Relaxed structures: F-43m BAs(110) on P42/mmc PtS(101)

3 cells of BAs(110) on 2 of PtS(101), with [1-10] along [010]; the film is strained by +2.8% and −1.8% in the plane and +0.4% along its normal. The learned potential PET-MAD placed the film on the substrate, for up to three pairs of terminations. DFT then relaxed up to 6 Å on each side of the interface, with the rest of the substrate held and the rest of the film rigid, and the same atoms of each slab alone.

The interface (42 As, 42 B, 32 Pt and 32 S atoms), relaxed in r2SCAN+rVV10:
148
Lattice="3.4764 0 0 0 14.0792 0 0 0 60.48" pbc="T T F"
S 3.476 3.448 7.11
S 3.476 10.487 7.11
Pt 1.737 2.14 7.902
Pt 0.002 5.553 7.918
Pt 1.737 9.18 7.902
Pt 0.002 12.593 7.918
S 0.001 0.762 8.566
S 0.001 7.801 8.566
S 0.002 5.122 10.121
S 0.002 12.162 10.121
Pt 0 0.27 10.84
Pt 1.74 3.781 10.836
Pt 0 7.31 10.84
Pt 1.74 10.821 10.836
S 0.002 2.452 11.597
S 0.002 9.491 11.597
S 0 6.826 13.102
S 0 13.865 13.102
Pt 0 1.975 13.858
Pt 1.738 5.495 13.858
Pt 0 9.015 13.858
Pt 1.738 12.535 13.858
S 0 4.164 14.614
S 0 11.204 14.614
S 0 1.503 16.126
S 0 8.543 16.126
Pt 1.738 0.172 16.881
Pt 0 3.692 16.881
Pt 1.738 7.212 16.881
Pt 0 10.732 16.881
S 0 5.881 17.637
S 0 12.921 17.637
S 0 3.22 19.148
S 0 10.259 19.148
Pt 1.738 1.889 19.904
Pt 0 5.409 19.904
Pt 1.738 8.929 19.904
Pt 0 12.449 19.904
S 0 0.558 20.66
S 0 7.598 20.66
S 0 4.937 22.171
S 0 11.976 22.171
Pt 0 0.086 22.927
Pt 1.738 3.606 22.927
Pt 0 7.126 22.927
Pt 1.738 10.646 22.927
S 0 2.275 23.683
S 0 9.315 23.683
S 3.418 6.657 25.19
S 0.078 13.676 25.183
Pt 0.161 1.788 25.936
Pt 1.688 5.325 25.947
Pt 3.363 8.854 25.943
Pt 1.806 12.333 25.906
S 3.457 3.98 26.69
S 0.045 11.019 26.702
S 0.619 1.372 28.187
S 3.027 8.379 28.173
Pt 1.261 6.934 28.726
Pt 0.294 3.461 28.976
Pt 2.383 0.083 29.13
Pt 3.258 10.502 29.074
S 3.027 5.527 29.528
S 0.585 12.663 29.556
B 2.578 1.223 31.129
As 0.829 2.407 31.13
B 2.838 10.551 31.197
B 2.875 6.068 31.367
As 1.126 7.214 31.37
As 1.063 11.654 31.525
As 2.697 0.079 32.887
B 0.979 3.557 32.892
As 2.741 4.722 32.901
B 1.055 8.321 33.048
As 2.78 9.433 32.97
B 0.987 13.022 33.013
B 2.735 1.254 34.619
As 0.998 2.407 34.612
B 2.744 5.911 34.623
B 2.752 10.649 34.64
As 1.011 7.077 34.658
As 1.004 11.803 34.672
As 2.743 0.06 36.329
B 1.004 3.589 36.33
As 2.743 4.753 36.329
B 1.004 8.282 36.33
As 2.743 9.447 36.329
B 1.004 12.976 36.33
B 2.742 1.243 38.028
As 1.004 2.407 38.027
B 2.742 5.936 38.028
As 1.004 7.1 38.027
B 2.742 10.629 38.028
As 1.004 11.793 38.027
As 2.743 0.06 39.724
B 1.004 3.589 39.725
As 2.743 4.753 39.724
B 1.004 8.282 39.725
As 2.743 9.447 39.724
B 1.004 12.976 39.725
B 2.742 1.243 41.423
As 1.004 2.407 41.422
B 2.742 5.936 41.423
As 1.004 7.1 41.422
B 2.742 10.629 41.423
As 1.004 11.793 41.422
As 2.743 0.06 43.119
B 1.004 3.589 43.12
As 2.743 4.753 43.119
B 1.004 8.282 43.12
As 2.743 9.447 43.119
B 1.004 12.976 43.12
B 2.742 1.243 44.818
As 1.004 2.407 44.817
B 2.742 5.936 44.818
As 1.004 7.1 44.817
B 2.742 10.629 44.818
As 1.004 11.793 44.817
As 2.743 0.06 46.514
B 1.004 3.589 46.515
As 2.743 4.753 46.514
B 1.004 8.282 46.515
As 2.743 9.447 46.514
B 1.004 12.976 46.515
B 2.742 1.243 48.213
As 1.004 2.407 48.212
B 2.742 5.936 48.213
As 1.004 7.1 48.212
B 2.742 10.629 48.213
As 1.004 11.793 48.212
As 2.742 0.069 49.908
B 1.005 3.597 49.892
As 2.742 4.762 49.908
B 1.005 8.29 49.892
As 2.742 9.455 49.908
B 1.005 12.983 49.892
B 2.746 1.246 51.619
As 1.007 2.389 51.602
B 2.746 5.939 51.619
As 1.007 7.082 51.602
B 2.746 10.632 51.619
As 1.007 11.775 51.602
B 1.007 3.864 52.94
B 1.007 8.557 52.94
B 1.007 13.25 52.94
As 2.746 0.145 53.45
As 2.746 4.838 53.45
As 2.746 9.531 53.45

The strained slab of F-43m BAs(110) alone (42 As and 42 B atoms), relaxed in r2SCAN+rVV10:
84
Lattice="3.4764 0 0 0 14.0792 0 0 0 35.84" pbc="T T F"
As 1.013 2.511 6.72
As 1.013 7.204 6.72
As 1.013 11.897 6.721
B 2.751 1.529 7.257
B 2.751 6.223 7.258
B 2.751 10.915 7.259
As 2.751 0.043 8.592
B 1.013 3.59 8.577
As 2.751 4.736 8.592
B 1.013 8.283 8.577
As 2.751 9.429 8.593
B 1.013 12.976 8.577
B 2.751 1.251 10.299
As 1.013 2.41 10.275
B 2.751 5.944 10.299
As 1.013 7.103 10.275
B 2.751 10.637 10.299
As 1.013 11.796 10.275
As 2.75 0.059 11.978
B 1.012 3.588 11.979
As 2.75 4.752 11.978
B 1.012 8.281 11.979
As 2.75 9.445 11.978
B 1.012 12.974 11.979
B 2.75 1.242 13.677
As 1.012 2.406 13.676
B 2.75 5.935 13.677
As 1.012 7.099 13.676
B 2.75 10.628 13.677
As 1.012 11.792 13.676
As 2.75 0.059 15.373
B 1.012 3.588 15.374
As 2.75 4.752 15.373
B 1.012 8.281 15.374
As 2.75 9.445 15.373
B 1.012 12.974 15.374
B 2.75 1.242 17.072
As 1.012 2.406 17.071
B 2.75 5.935 17.072
As 1.012 7.099 17.071
B 2.75 10.628 17.072
As 1.012 11.792 17.071
As 2.75 0.059 18.768
B 1.012 3.588 18.769
As 2.75 4.752 18.768
B 1.012 8.281 18.769
As 2.75 9.445 18.768
B 1.012 12.974 18.769
B 2.75 1.242 20.467
As 1.012 2.406 20.466
B 2.75 5.935 20.467
As 1.012 7.099 20.466
B 2.75 10.628 20.467
As 1.012 11.792 20.466
As 2.75 0.059 22.163
B 1.012 3.588 22.164
As 2.75 4.752 22.163
B 1.012 8.281 22.164
As 2.75 9.445 22.163
B 1.012 12.974 22.164
B 2.75 1.242 23.862
As 1.012 2.406 23.861
B 2.75 5.935 23.862
As 1.012 7.099 23.861
B 2.75 10.628 23.862
As 1.012 11.792 23.861
B 1.012 3.595 25.541
B 1.012 8.288 25.541
B 1.012 12.982 25.541
As 2.75 0.068 25.557
As 2.75 4.761 25.557
As 2.75 9.454 25.557
B 2.753 1.244 27.268
As 1.015 2.388 27.251
B 2.753 5.938 27.268
As 1.015 7.081 27.251
B 2.753 10.631 27.268
As 1.015 11.774 27.251
B 1.015 3.862 28.589
B 1.015 8.555 28.589
B 1.015 13.248 28.589
As 2.753 0.143 29.099
As 2.753 4.836 29.099
As 2.753 9.529 29.099
